Relaxed structures from a DFT study of these cases:
- an O vacancy with added N near the interface of amorphous SiO2 on amorphous InGaZnO4 (model 2)
- an O vacancy near the interface of amorphous SiO2 on amorphous InGaZnO4 (model 2)

They can include metastable forms and reference structures, such as a clean host or a free molecule. Learned potentials proposed many of the starting structures, and made any amorphous part.

A periodic cell (Ga20In20NO149Si35Zn20, net moment 1 μB), relaxed in r2SCAN:
245
Lattice="11 0 0 0 11 0 0 0 26.7144" pbc="T T T"
In 10.968 9.02 0.041
O 3.508 9.009 0.131
O 6.974 1.466 0.181
In 8.614 5.843 0.233
Zn 9.024 1.169 0.303
O 7.305 3.982 0.549
Zn 10.817 3.472 0.681
O 6.769 6.826 0.7
O 6.792 9.421 0.778
Zn 5.88 0.11 0.887
O 9.716 10.502 1.002
Ga 2.539 10.485 1.079
Zn 2.643 7.532 1.228
O 9.663 7.745 1.234
O 3.952 6.224 1.681
O 4.237 0.013 1.755
Zn 2.423 2.497 1.787
O 1.41 9.162 1.801
O 9.562 2.394 1.868
O 1.098 4.019 2.119
O 1.643 0.809 2.162
O 9.125 5.308 2.231
In 8.431 9.216 2.246
Zn 10.686 6.599 2.422
Zn 10.584 0.686 2.464
In 7.911 3.436 2.623
In 5.732 6.598 2.56
O 3.636 3.33 2.947
O 1.483 6.828 2.947
In 2.824 5.209 3.18
O 6.632 1.997 3.395
O 7.452 7.621 3.434
Ga 4.572 10.252 3.437
O 8.949 10.776 3.545
Ga 1.639 8.585 3.634
O 6.756 5.049 3.667
O 3.537 8.748 3.692
O 6.381 10.172 3.707
In 0.043 3.574 3.835
Ga 8.482 5.975 3.923
Zn 4.85 2.38 4.054
Zn 1.928 0.799 4.282
O 0.174 1.599 4.269
Ga 7.383 0.643 4.427
O 4.434 6.234 4.406
O 3.873 0.608 4.479
O 9.152 4.064 4.481
O 10.044 6.782 4.483
O 0.924 9.993 4.624
O 1.54 4.626 5.098
Zn 6.881 8.665 5.098
Zn 10.09 0.067 5.164
Ga 5.716 5.13 5.345
Ga 3.724 7.692 5.442
O 1.803 7.761 5.55
O 4.566 3.623 5.626
O 8.638 1.317 5.664
O 5.034 8.995 5.945
Ga 2.76 3.601 6.147
In 0.25 6.319 6.142
O 6.666 6.718 6.11
O 8.295 9.55 6.097
O 6.172 0.946 6.229
O 2.369 1.777 6.291
O 7.031 4.213 6.424
In 4.301 0.058 6.508
In 9.027 3.22 6.456
Ga 1.096 9.455 6.467
O 10.991 10.944 6.94
O 3.994 6.649 7.026
O 9.553 5.292 7.158
Zn 7.844 0.368 7.292
Zn 6.13 2.674 7.266
Ga 7.733 5.778 7.33
O 2.697 9.867 7.263
Ga 0.892 1.459 7.423
O 10.892 2.997 7.438
O 10.867 8.3 7.445
Zn 5.578 7.742 7.478
Ga 9.045 8.822 7.572
O 2.796 4.099 7.907
O 8.025 2.251 8.148
O 1.073 6.085 8.193
Ga 2.975 5.939 8.359
O 8.193 7.392 8.357
O 4.42 0.611 8.585
Zn 0.008 4.49 8.688
O 8.369 10.111 8.78
Zn 3.331 2.486 8.869
O 5.393 3.056 9.006
O 5.418 8.732 9.04
O 1.663 1.408 9.1
O 7.178 5.236 9.075
Ga 0.655 7.804 9.231
In 3.542 9.707 9.175
O 2.57 7.746 9.552
Ga 8.591 2.688 9.824
O 4.147 5.74 9.821
Ga 8.705 6.161 9.816
Ga 5.64 4.638 9.92
O 0.484 9.559 10.039
Zn 9.822 10.568 10.018
O 9.955 1.499 10.175
O 9.481 4.372 10.161
O 10.323 7.05 10.239
In 7.031 8.944 10.288
In 5.27 1.338 10.426
Ga 0.687 1.986 10.523
O 1.037 3.808 10.83
O 3.675 2.627 10.851
O 7.343 2.146 11.11
Ga 3.677 7.079 11.132
O 3.481 10.583 11.062
O 7.87 7.119 11.174
O 6.084 10.615 11.305
O 8.72 9.737 11.522
Ga 2.736 3.912 11.659
In 1.555 10.112 11.737
O 5.892 4.736 11.752
Zn 10.574 4.671 11.913
O 5.283 7.861 11.862
O 0.905 1.1 12.106
O 2.966 5.684 12.244
In 9.65 7.943 12.24
O 2.688 8.262 12.288
In 7.613 0.388 12.445
Zn 6.916 3.389 12.672
In 6.673 6.414 12.763
In 4.383 9.639 12.761
O 10.765 6.297 12.859
Zn 1.45 7.043 13.184
O 0.286 9.067 13.297
O 2.6 3.413 13.434
O 6.163 1.845 13.487
O 8.077 4.735 13.524
O 10.34 3.454 13.604
O 8.141 7.598 13.816
O 2.429 10.493 13.802
O 8.958 0.723 13.865
In 0.962 2.099 13.899
O 5.595 10.482 14.184
In 3.454 5.083 14.27
O 5.271 6.225 14.409
Si 1.121 9.858 14.481
Si 9.175 4.098 14.565
Si 5.603 0.996 14.759
O 0.157 0.077 14.997
O 2.159 6.501 15.108
Si 9.515 10.986 15.154
O 4.152 1.535 15.261
Si 8.137 8.12 15.345
O 8.303 3.042 15.442
O 8.969 9.492 15.353
O 4.003 8.257 15.577
O 1.644 2.483 15.748
O 9.862 5.03 15.724
Si 5.278 7.261 15.692
O 6.569 8.188 15.777
O 1.409 8.915 15.754
O 6.598 1.152 16.044
Si 2.511 7.784 16.058
Si 3.168 2.429 16.16
O 3.891 4 16.161
O 9.187 0.795 16.506
Si 7.98 1.865 16.496
O 8.788 7.212 16.49
O 5.064 6.262 16.953
Si 9.412 5.847 17.051
Si 4.649 4.778 17.432
O 2.585 7.584 17.647
O 3.179 2.005 17.707
O 5.944 3.962 17.86
O 8.32 5.049 17.944
O 7.948 2.42 18.011
O 10.603 6.257 18.066
O 0.794 0.78 18.398
Si 7.419 3.847 18.523
O 3.626 4.84 18.656
Si 2.038 1.785 18.825
Si 2.589 7.959 19.222
O 9.881 9.791 19.206
O 1.377 3.155 19.352
Si 10.875 0.059 19.537
O 3.038 9.474 19.547
Si 10.864 6.602 19.635
O 1.113 7.613 19.758
O 2.916 1.094 20.001
O 3.626 7.04 20.034
O 7.364 3.872 20.136
Si 3.769 5.448 20.162
O 9.934 1.151 20.304
O 9.649 7.435 20.345
O 0.136 5.199 20.387
Si 9.259 9.001 20.53
O 0.959 10.524 20.631
Si 2.559 10.634 20.585
Si 1.212 4.032 20.707
O 5.232 5.222 20.741
O 7.658 9.068 20.868
O 2.632 4.748 21.057
Si 6.481 4.447 21.366
Si 9.359 0.593 21.722
O 7.733 0.554 21.775
O 9.776 9.98 21.772
O 0.873 3.026 21.92
Si 7.193 10.04 22.118
O 3.14 10.571 22.069
O 7.325 5.516 22.227
O 5.599 9.929 22.21
O 5.898 3.261 22.289
O 9.958 1.471 22.915
O 9.921 5.097 22.862
Si 4.412 10.639 23.041
Si 8.593 5.959 23.105
O 8.854 7.553 23.116
Si 0.262 2.373 23.261
O 4.94 1.109 23.468
O 7.766 9.765 23.628
Si 5.336 2.658 23.664
O 1.304 1.402 24.072
O 3.973 3.381 24.216
O 0.776 5.981 24.331
Si 8.821 8.708 24.277
O 10.903 3.454 24.375
O 3.976 9.882 24.388
Si 10.448 5.009 24.552
O 3.063 7.362 24.749
O 6.493 2.919 24.792
N 8.634 5.595 24.8
O 10.218 9.217 24.834
Si 1.928 6.361 25.384
O 5.488 8.1 25.443
Si 3.943 8.59 25.351
O 8.063 8.063 25.594
Si 1.219 1.298 25.695
Si 3.467 3.563 25.746
O 2.723 4.987 25.899
O 1.585 10.808 26.21
O 2.403 2.387 26.288
O 10.449 4.95 26.297
O 10.827 1.77 26.357
Si 6.39 2.95 26.422
Si 6.708 8.148 26.47
O 1.256 7.187 26.607
O 4.782 3.245 26.696

A periodic cell (Ga20In20NO149Si35Zn20, charge +3), relaxed in r2SCAN:
245
Lattice="11 0 0 0 11 0 0 0 26.7144" pbc="T T T"
O 4.302 8.58 0.048
Si 6.001 8.37 0.057
O 6.997 1.513 0.248
Zn 9.016 1.104 0.251
In 8.404 5.92 0.357
O 7.262 4.074 0.518
Zn 10.656 3.479 0.673
O 6.555 7.005 0.733
O 6.769 9.595 0.772
O 9.774 10.456 0.939
O 9.658 7.696 1.074
Zn 2.708 7.563 1.263
Ga 2.446 10.711 1.274
Zn 6.055 0.397 1.524
O 3.916 6.186 1.722
O 1.557 9.163 1.731
O 9.45 2.363 1.781
Zn 2.273 2.639 1.754
O 4.203 10.866 1.774
O 0.916 4.088 2.067
O 1.505 0.957 2.224
O 9.053 5.308 2.22
In 8.417 9.176 2.157
Zn 10.614 6.565 2.434
Zn 10.45 0.726 2.541
In 7.847 3.398 2.638
In 5.662 6.571 2.677
O 3.534 3.349 2.925
O 1.425 6.848 2.861
O 6.497 1.857 3.201
In 2.769 5.24 3.249
O 7.448 7.597 3.404
Ga 4.482 10.163 3.511
O 8.868 10.758 3.468
O 6.315 10.181 3.613
O 6.708 4.996 3.673
Ga 1.605 8.538 3.665
O 3.499 8.64 3.692
In 0.021 3.588 3.89
Zn 4.724 2.344 4.028
Ga 8.435 5.925 3.978
O 0.05 1.607 4.301
Zn 1.822 0.832 4.402
O 9.073 4.016 4.434
O 4.391 6.198 4.447
O 10.034 6.718 4.441
O 3.792 0.568 4.481
Ga 7.277 0.624 4.458
O 0.867 9.969 4.586
O 1.521 4.627 5.074
Zn 6.9 8.636 5.086
Zn 9.963 10.967 5.181
Ga 5.662 5.083 5.388
O 1.765 7.726 5.53
Ga 3.692 7.677 5.494
O 8.577 1.321 5.615
O 4.505 3.579 5.585
O 5.041 8.99 5.881
O 8.344 9.536 6.031
O 6.66 6.694 6.058
O 6.146 0.924 6.166
Ga 2.716 3.59 6.164
In 0.185 6.328 6.196
O 2.287 1.775 6.254
O 6.975 4.178 6.428
In 4.28 0.039 6.52
In 9.009 3.213 6.466
Ga 1.059 9.448 6.465
O 10.964 10.94 6.908
O 4.008 6.638 7.039
O 9.492 5.285 7.056
O 2.692 9.806 7.22
Zn 7.843 0.377 7.31
Zn 6.123 2.636 7.307
Ga 7.699 5.761 7.324
Ga 0.835 1.459 7.435
O 10.881 3.025 7.431
O 10.84 8.286 7.424
Zn 5.602 7.74 7.471
Ga 9.013 8.807 7.571
O 2.775 4.103 7.909
O 8.014 2.234 8.134
O 1.049 6.068 8.197
O 8.149 7.374 8.326
Ga 2.963 5.957 8.381
O 4.397 0.605 8.559
O 8.352 10.105 8.748
Zn 0.121 4.419 8.803
Zn 3.316 2.492 8.886
O 5.367 3.034 9.02
O 5.415 8.763 9.002
O 1.652 1.406 9.079
O 7.17 5.205 9.062
Ga 0.643 7.8 9.242
In 3.515 9.693 9.172
O 2.561 7.723 9.529
Ga 8.584 2.669 9.828
O 4.156 5.74 9.815
Ga 8.69 6.139 9.813
Ga 5.634 4.621 9.932
O 0.491 9.56 10.019
Zn 9.798 10.538 10.02
O 9.956 1.475 10.127
O 9.475 4.354 10.148
O 10.287 7.06 10.211
In 6.971 8.904 10.341
In 5.229 1.309 10.453
Ga 0.682 1.953 10.528
O 1.024 3.8 10.777
O 3.643 2.612 10.857
O 3.477 10.586 11.046
O 7.33 2.122 11.096
Ga 3.693 7.064 11.142
O 7.861 7.086 11.177
O 6.066 10.604 11.325
O 8.699 9.712 11.509
Ga 2.715 3.908 11.665
In 1.552 10.101 11.739
O 5.881 4.721 11.758
O 5.305 7.863 11.842
Zn 10.552 4.641 11.923
O 0.897 1.089 12.11
O 2.969 5.676 12.239
In 9.643 7.925 12.243
O 2.704 8.259 12.271
In 7.612 0.373 12.454
Zn 6.905 3.365 12.664
O 10.78 6.285 12.822
In 6.682 6.388 12.782
In 4.382 9.641 12.768
Zn 1.452 7.047 13.182
O 0.298 9.046 13.302
O 2.565 3.421 13.438
O 6.181 1.817 13.49
O 8.076 4.707 13.508
O 10.331 3.42 13.587
O 8.164 7.568 13.833
O 2.433 10.485 13.793
O 8.96 0.721 13.868
In 0.957 2.079 13.918
O 5.61 10.459 14.199
In 3.453 5.082 14.27
O 5.271 6.226 14.415
Si 9.169 4.068 14.549
Si 1.128 9.852 14.483
Si 5.621 0.976 14.767
O 0.162 0.075 14.995
O 2.173 6.515 15.102
O 4.166 1.527 15.242
Si 9.518 10.985 15.157
Si 8.177 8.101 15.36
O 8.977 9.49 15.354
O 8.302 3.037 15.46
O 4.031 8.26 15.611
O 9.876 5.011 15.686
Si 5.299 7.252 15.707
O 1.661 2.461 15.768
O 6.616 8.139 15.819
O 1.43 8.928 15.768
O 6.601 1.148 16.067
Si 3.193 2.418 16.146
Si 2.529 7.791 16.058
O 3.905 3.992 16.169
O 9.194 0.789 16.519
Si 7.985 1.859 16.512
O 8.894 7.229 16.507
Si 9.455 5.819 17.017
O 5.073 6.253 16.968
Si 4.666 4.768 17.435
O 3.23 1.985 17.7
O 2.572 7.576 17.655
O 5.955 3.96 17.897
O 8.338 5.063 17.922
O 7.969 2.427 18.036
O 10.682 6.12 18.047
O 0.814 0.793 18.41
Si 7.445 3.867 18.517
O 3.66 4.835 18.683
Si 2.076 1.803 18.793
Si 2.577 7.948 19.219
O 1.398 3.186 19.288
O 9.925 9.819 19.261
Si 10.925 0.086 19.55
Si 10.888 6.525 19.594
O 2.991 9.475 19.56
O 1.103 7.568 19.776
O 2.906 1.113 20.009
O 7.413 3.965 20.15
O 3.622 7.055 20.054
Si 3.788 5.466 20.169
O 9.612 7.385 20.19
O 9.956 1.124 20.362
Si 9.27 8.931 20.447
O 0.114 5.173 20.487
Si 2.56 10.651 20.586
Si 1.251 4.012 20.666
O 0.951 10.553 20.695
O 5.238 5.276 20.811
O 7.7 9.128 20.798
O 2.644 4.748 21.058
Si 6.512 4.508 21.369
O 7.796 0.575 21.805
Si 9.408 0.637 21.783
O 0.934 2.92 21.832
O 9.818 9.879 21.942
Si 7.178 10.073 22.041
O 3.141 10.601 22.075
O 5.603 9.968 22.157
O 5.99 3.316 22.322
O 7.354 5.62 22.259
O 9.27 7.563 22.771
O 10.06 1.462 22.985
Si 4.425 10.681 23.014
Si 8.541 6.181 23.137
Si 0.469 2.273 23.221
O 4.977 1.133 23.447
O 9.586 5.043 23.496
Si 9.36 9.038 23.492
O 7.852 9.653 23.477
Si 5.383 2.682 23.665
O 1.417 1.251 24.063
O 4.009 3.393 24.215
O 0.372 3.465 24.294
O 0.914 6.001 24.322
O 4.036 9.838 24.341
Si 10.761 4.897 24.607
O 3.34 7.246 24.578
O 10.393 9.295 24.653
O 6.531 2.923 24.804
N 8.144 6.661 24.921
O 8.401 7.833 25.139
O 5.915 8.162 25.121
Si 4.292 8.446 25.078
Si 2.139 6.4 25.31
Si 1.272 1.286 25.697
Si 3.509 3.558 25.748
O 2.787 5.005 25.904
O 10.152 4.929 26.116
O 10.84 1.784 26.264
O 2.407 2.417 26.278
O 1.692 10.818 26.276
Si 6.404 2.952 26.432
O 1.498 7.368 26.434
O 4.798 3.234 26.704
In 0.051 9.049 26.695

A periodic cell (Ga20In20NO149Si35Zn20, charge +1), relaxed in r2SCAN:
245
Lattice="11 0 0 0 11 0 0 0 26.7144" pbc="T T T"
O 6.951 1.466 0.139
O 3.464 9.001 0.1
In 10.979 9.023 0.088
Zn 9.008 1.125 0.244
In 8.515 5.769 0.278
O 6.933 9.491 0.539
O 7.24 3.982 0.564
Zn 10.778 3.409 0.671
Zn 5.877 0.092 0.844
O 6.724 6.923 0.777
O 9.727 10.501 1.013
Ga 2.533 10.478 1.086
Zn 2.629 7.511 1.224
O 9.616 7.724 1.178
O 3.944 6.212 1.677
O 4.253 10.961 1.729
O 9.511 2.351 1.792
Zn 2.399 2.496 1.767
O 1.412 9.141 1.803
O 1.645 0.803 2.142
O 1.048 3.999 2.052
O 9.134 5.276 2.205
In 8.403 9.216 2.235
Zn 10.656 6.625 2.422
Zn 10.558 0.684 2.473
In 7.904 3.396 2.64
In 5.698 6.61 2.615
O 3.601 3.32 2.938
O 1.468 6.814 2.922
In 2.822 5.208 3.186
O 6.615 1.968 3.388
O 7.466 7.609 3.434
Ga 4.582 10.227 3.43
O 8.945 10.763 3.543
Ga 1.647 8.562 3.646
O 6.402 10.141 3.635
O 6.758 5.037 3.66
O 3.548 8.719 3.671
In 0.068 3.586 3.839
Ga 8.479 5.947 3.922
Zn 4.834 2.37 4.037
O 0.168 1.599 4.226
Zn 1.929 0.798 4.287
Ga 7.374 0.625 4.438
O 9.152 4.04 4.449
O 4.433 6.218 4.413
O 3.883 0.587 4.461
O 10.052 6.752 4.453
O 0.935 9.989 4.616
O 1.556 4.624 5.07
Zn 6.908 8.651 5.099
Zn 10.09 0.053 5.162
Ga 5.723 5.11 5.355
O 1.81 7.748 5.53
Ga 3.734 7.69 5.451
O 4.568 3.611 5.604
O 8.653 1.318 5.651
O 5.058 8.991 5.915
Ga 2.767 3.595 6.139
O 6.675 6.702 6.099
O 8.321 9.544 6.086
O 6.199 0.918 6.2
In 0.244 6.328 6.153
O 2.361 1.773 6.251
O 7.041 4.195 6.418
In 4.319 0.047 6.499
In 9.046 3.217 6.452
Ga 1.106 9.46 6.465
O 0.007 10.95 6.929
O 4.012 6.654 7.024
O 9.559 5.288 7.116
O 2.721 9.847 7.243
Zn 7.879 0.364 7.296
Zn 6.161 2.648 7.273
Ga 7.743 5.767 7.327
Ga 0.905 1.465 7.419
O 10.918 3.012 7.419
O 10.882 8.299 7.432
Zn 5.601 7.742 7.475
Ga 9.056 8.814 7.576
O 2.81 4.103 7.892
O 8.047 2.244 8.14
O 1.086 6.085 8.187
O 8.204 7.378 8.343
Ga 2.991 5.947 8.36
O 4.438 0.614 8.564
Zn 0.058 4.474 8.713
O 8.39 10.104 8.778
Zn 3.355 2.501 8.868
O 5.41 3.052 8.999
O 5.442 8.75 9.024
O 1.689 1.419 9.085
O 7.202 5.223 9.071
Ga 0.677 7.81 9.233
In 3.557 9.71 9.17
O 2.591 7.744 9.54
Ga 8.611 2.688 9.821
O 4.174 5.745 9.81
Ga 8.723 6.161 9.816
Ga 5.66 4.633 9.922
O 0.516 9.569 10.029
Zn 9.841 10.564 10.022
O 9.507 4.373 10.149
O 9.981 1.499 10.151
O 10.334 7.064 10.227
In 7.033 8.939 10.311
In 5.278 1.333 10.428
Ga 0.711 1.987 10.515
O 3.696 2.639 10.846
O 1.058 3.816 10.806
O 7.362 2.15 11.101
Ga 3.71 7.083 11.129
O 3.508 10.599 11.05
O 7.893 7.116 11.177
O 6.105 10.622 11.314
O 8.738 9.739 11.523
Ga 2.754 3.924 11.655
In 1.582 10.121 11.737
O 5.912 4.742 11.751
O 5.32 7.874 11.847
Zn 10.597 4.674 11.912
O 0.927 1.109 12.099
O 2.994 5.694 12.236
In 9.672 7.947 12.245
O 2.726 8.276 12.277
In 7.643 0.398 12.448
Zn 6.937 3.392 12.668
O 10.801 6.306 12.843
In 6.701 6.416 12.773
In 4.413 9.654 12.758
Zn 1.479 7.065 13.182
O 0.318 9.07 13.3
O 2.607 3.431 13.428
O 6.203 1.842 13.486
O 8.096 4.743 13.519
O 10.356 3.468 13.602
O 8.179 7.595 13.83
O 2.454 10.505 13.794
O 8.997 0.755 13.857
In 0.973 2.109 13.894
O 5.63 10.483 14.193
In 3.475 5.096 14.266
O 5.29 6.242 14.409
Si 1.149 9.872 14.482
Si 9.191 4.109 14.566
Si 5.637 1.001 14.761
O 0.181 0.09 14.998
O 2.191 6.525 15.101
Si 9.537 0.014 15.153
O 4.178 1.544 15.23
O 8.975 9.525 15.338
O 8.313 3.06 15.445
Si 8.186 8.13 15.356
O 4.045 8.265 15.618
O 1.667 2.491 15.739
O 9.877 5.039 15.727
Si 5.314 7.259 15.708
O 6.623 8.16 15.808
O 1.448 8.939 15.76
O 6.616 1.175 16.059
Si 3.195 2.431 16.134
Si 2.541 7.798 16.065
O 3.916 4.001 16.158
O 9.207 0.82 16.508
Si 7.999 1.891 16.51
O 8.902 7.264 16.502
O 5.101 6.249 16.959
Si 9.432 5.855 17.055
Si 4.666 4.773 17.436
O 3.206 1.98 17.675
O 2.574 7.579 17.655
O 5.935 3.942 17.912
O 8.275 5.1 17.904
O 7.981 2.462 18.026
O 10.613 6.167 18.122
O 0.779 0.798 18.378
Si 7.429 3.884 18.536
O 3.635 4.861 18.653
Si 2.038 1.8 18.768
O 1.391 3.207 19.237
Si 2.58 7.952 19.228
O 9.893 9.793 19.205
Si 10.868 0.079 19.519
O 2.996 9.48 19.544
Si 10.862 6.558 19.679
O 1.122 7.557 19.791
O 2.891 1.121 19.971
O 3.639 7.058 20.043
O 7.415 3.969 20.157
Si 3.785 5.465 20.156
O 9.906 1.148 20.294
O 9.652 7.433 20.345
O 0.113 5.166 20.503
Si 9.27 8.999 20.517
Si 1.247 4.001 20.641
O 0.94 10.565 20.637
Si 2.542 10.663 20.562
O 5.242 5.251 20.757
O 7.663 9.088 20.837
O 2.641 4.742 21.03
Si 6.499 4.497 21.388
Si 9.373 0.6 21.727
O 7.748 0.571 21.813
O 0.966 2.863 21.762
O 9.77 9.973 21.791
O 3.135 10.619 22.044
Si 7.174 10.057 22.072
O 5.584 9.954 22.174
O 5.922 3.271 22.268
O 7.28 5.558 22.33
O 10.021 1.49 22.901
Si 4.404 10.672 23.014
Si 0.445 2.235 23.147
O 9.021 7.501 23.088
Si 8.345 6.058 23.422
O 4.966 1.123 23.46
O 9.464 4.907 23.518
Si 5.344 2.679 23.638
O 7.73 9.701 23.581
O 1.363 1.196 24.007
Si 8.873 8.723 24.146
O 0.416 3.447 24.199
O 3.96 3.382 24.172
O 0.781 5.99 24.3
O 3.959 9.913 24.361
Si 10.693 4.816 24.56
O 3.028 7.391 24.696
O 6.483 2.972 24.78
O 10.116 9.271 24.923
N 7.8 6.334 25.056
Si 3.898 8.62 25.314
Si 1.948 6.371 25.358
O 7.937 7.84 25.362
O 5.429 8.095 25.409
Si 1.2 1.244 25.637
Si 3.436 3.536 25.698
O 2.702 4.975 25.856
O 10.217 4.774 26.116
O 10.777 1.782 26.194
O 2.368 2.356 26.217
O 1.526 10.775 26.234
Si 6.352 2.947 26.409
Si 6.633 8.126 26.435
O 1.233 7.144 26.587
O 4.736 3.214 26.665

A periodic cell (Ga20In20NO149Si35Zn20, charge +2, net moment 1 μB), relaxed in r2SCAN:
245
Lattice="11 0 0 0 11 0 0 0 26.7144" pbc="T T T"
Si 5.998 8.367 0.038
In 0.048 9.021 0.048
O 4.287 8.585 0.058
Zn 9.033 1.092 0.234
O 7.01 1.51 0.221
In 8.399 5.925 0.31
O 7.244 4.063 0.525
Zn 10.658 3.47 0.652
O 6.538 7.015 0.75
O 6.767 9.596 0.763
O 9.775 10.465 0.997
O 9.659 7.703 1.146
Zn 2.731 7.559 1.254
Ga 2.451 10.716 1.267
Zn 6.045 0.39 1.458
Zn 2.275 2.64 1.722
O 3.91 6.163 1.727
O 1.578 9.162 1.743
O 9.459 2.361 1.785
O 4.209 10.875 1.773
O 0.917 4.088 2.062
O 1.519 0.956 2.237
O 9.03 5.306 2.198
In 8.4 9.171 2.173
Zn 10.615 6.545 2.438
Zn 10.444 0.716 2.537
In 7.838 3.397 2.606
In 5.659 6.561 2.667
O 3.509 3.328 2.943
O 1.424 6.843 2.876
O 6.498 1.846 3.191
In 2.757 5.228 3.242
O 7.438 7.585 3.424
Ga 4.488 10.162 3.5
O 8.853 10.749 3.496
O 6.314 10.156 3.637
O 6.699 4.984 3.672
Ga 1.612 8.535 3.659
O 3.507 8.638 3.698
In 0.009 3.572 3.865
Zn 4.731 2.336 4.016
Ga 8.43 5.917 3.955
O 0.045 1.595 4.303
Ga 7.282 0.617 4.444
Zn 1.827 0.831 4.379
O 9.069 4.011 4.426
O 4.386 6.188 4.449
O 10.027 6.7 4.448
O 3.795 0.56 4.479
O 0.871 9.963 4.586
O 1.508 4.615 5.075
Zn 6.89 8.633 5.091
Zn 9.966 10.974 5.181
Ga 5.664 5.075 5.381
O 1.766 7.723 5.536
Ga 3.693 7.668 5.491
O 8.57 1.318 5.619
O 4.51 3.567 5.585
O 5.033 8.98 5.902
O 8.329 9.533 6.048
O 6.648 6.685 6.071
O 6.142 0.919 6.165
O 2.285 1.768 6.248
Ga 2.716 3.582 6.15
In 0.189 6.314 6.184
O 6.98 4.173 6.426
In 4.278 0.031 6.512
In 9.006 3.206 6.455
Ga 1.058 9.441 6.459
O 10.959 10.931 6.909
O 3.999 6.633 7.042
O 9.498 5.273 7.078
O 2.682 9.816 7.227
Zn 7.836 0.367 7.301
Zn 6.119 2.63 7.295
Ga 7.699 5.754 7.322
Ga 0.835 1.45 7.428
O 10.873 3.011 7.43
O 10.839 8.28 7.425
Zn 5.594 7.729 7.477
Ga 9.015 8.804 7.575
O 2.776 4.094 7.897
O 8.01 2.228 8.133
O 1.048 6.062 8.194
O 8.152 7.369 8.326
Ga 2.958 5.943 8.376
O 4.399 0.605 8.555
Zn 0.087 4.427 8.78
O 8.348 10.1 8.755
Zn 3.315 2.484 8.873
O 5.37 3.035 9.013
O 5.41 8.754 9.008
O 1.649 1.401 9.075
O 7.168 5.205 9.062
Ga 0.643 7.798 9.235
In 3.516 9.694 9.168
O 2.558 7.724 9.527
Ga 8.58 2.668 9.822
O 4.151 5.734 9.813
Ga 8.688 6.141 9.809
Ga 5.633 4.619 9.929
O 0.484 9.559 10.017
Zn 9.795 10.543 10.021
O 9.955 1.479 10.127
O 9.47 4.354 10.148
O 10.289 7.058 10.208
In 6.976 8.912 10.333
In 5.232 1.317 10.445
Ga 0.681 1.962 10.519
O 3.642 2.617 10.845
O 1.022 3.806 10.774
O 3.477 10.589 11.04
O 7.33 2.128 11.096
Ga 3.692 7.07 11.133
O 7.862 7.094 11.17
O 6.065 10.61 11.315
O 8.696 9.718 11.511
Ga 2.716 3.916 11.651
In 1.551 10.109 11.729
O 5.889 4.724 11.754
O 5.303 7.868 11.839
Zn 10.554 4.648 11.92
O 0.899 1.097 12.102
O 2.969 5.682 12.23
In 9.646 7.933 12.238
O 2.703 8.265 12.263
In 7.6 0.375 12.459
Zn 6.926 3.377 12.665
O 10.783 6.294 12.818
In 6.687 6.396 12.775
In 4.378 9.643 12.767
Zn 1.457 7.05 13.177
O 0.299 9.06 13.288
O 2.575 3.425 13.421
O 6.177 1.837 13.483
O 8.091 4.725 13.506
O 10.343 3.443 13.595
O 8.972 0.73 13.848
O 8.168 7.576 13.823
O 2.438 10.492 13.782
In 0.962 2.091 13.909
O 5.616 10.479 14.18
In 3.461 5.084 14.26
O 5.278 6.231 14.4
Si 1.131 9.86 14.471
Si 9.181 4.091 14.561
Si 5.62 0.993 14.761
O 0.169 0.085 14.981
O 2.177 6.519 15.084
Si 9.524 10.995 15.143
O 4.164 1.538 15.237
O 8.982 9.5 15.331
O 8.303 3.048 15.445
Si 8.179 8.112 15.351
O 4.033 8.266 15.573
O 1.665 2.487 15.75
O 9.879 5.026 15.709
Si 5.304 7.262 15.688
O 1.432 8.929 15.748
O 6.614 8.161 15.79
Si 2.535 7.795 16.041
O 6.606 1.159 16.052
Si 3.194 2.439 16.141
O 3.914 4.01 16.151
O 9.199 0.802 16.498
Si 7.99 1.871 16.502
O 8.881 7.237 16.499
O 5.085 6.265 16.949
Si 9.453 5.842 17.044
Si 4.676 4.782 17.424
O 2.594 7.58 17.63
O 3.23 2.025 17.692
O 5.964 3.964 17.87
O 8.332 5.072 17.926
O 7.974 2.435 18.021
O 10.658 6.172 18.081
O 0.819 0.844 18.385
Si 7.445 3.868 18.517
O 3.673 4.856 18.668
Si 2.076 1.837 18.794
Si 2.614 7.97 19.196
O 9.927 9.851 19.186
O 1.421 3.227 19.296
Si 10.913 0.119 19.521
O 3.032 9.501 19.501
Si 10.896 6.582 19.634
O 1.159 7.575 19.767
O 2.936 1.142 19.986
O 3.683 7.086 20.012
O 7.403 3.938 20.142
Si 3.813 5.495 20.155
O 9.972 1.188 20.325
O 9.675 7.466 20.264
O 0.127 5.207 20.497
Si 9.314 9.031 20.48
Si 2.59 10.669 20.539
O 0.989 10.578 20.625
Si 1.268 4.054 20.675
O 5.258 5.277 20.79
O 7.713 9.122 20.824
O 2.66 4.807 21.047
Si 6.512 4.486 21.37
Si 9.441 0.617 21.747
O 0.991 2.963 21.848
O 9.833 9.983 21.775
O 7.816 0.588 21.852
O 3.199 10.586 22.016
Si 7.257 10.064 22.09
O 5.669 9.953 22.222
O 5.946 3.287 22.294
O 7.353 5.553 22.279
O 10.091 1.487 22.94
O 9.193 7.526 22.929
Si 4.45 10.66 23.002
Si 0.485 2.276 23.206
Si 8.492 6.102 23.238
O 4.959 1.121 23.47
O 9.595 4.971 23.473
O 7.869 9.671 23.565
Si 5.369 2.668 23.652
Si 9.081 8.73 24.038
O 1.433 1.244 24.054
O 3.999 3.387 24.209
O 0.408 3.448 24.314
O 0.899 5.992 24.334
O 3.986 9.836 24.326
Si 10.753 4.87 24.598
O 3.308 7.248 24.6
O 6.52 2.933 24.788
O 10.32 9.304 24.824
N 7.99 6.474 24.938
O 5.877 8.188 25.111
Si 4.259 8.457 25.08
Si 2.118 6.385 25.324
O 8.36 7.739 25.279
Si 1.274 1.271 25.68
Si 3.503 3.548 25.74
O 2.785 4.993 25.911
O 10.163 4.906 26.119
O 10.844 1.759 26.268
O 2.402 2.409 26.284
O 1.708 10.815 26.28
Si 6.401 2.95 26.414
O 1.485 7.329 26.473
O 4.792 3.212 26.698
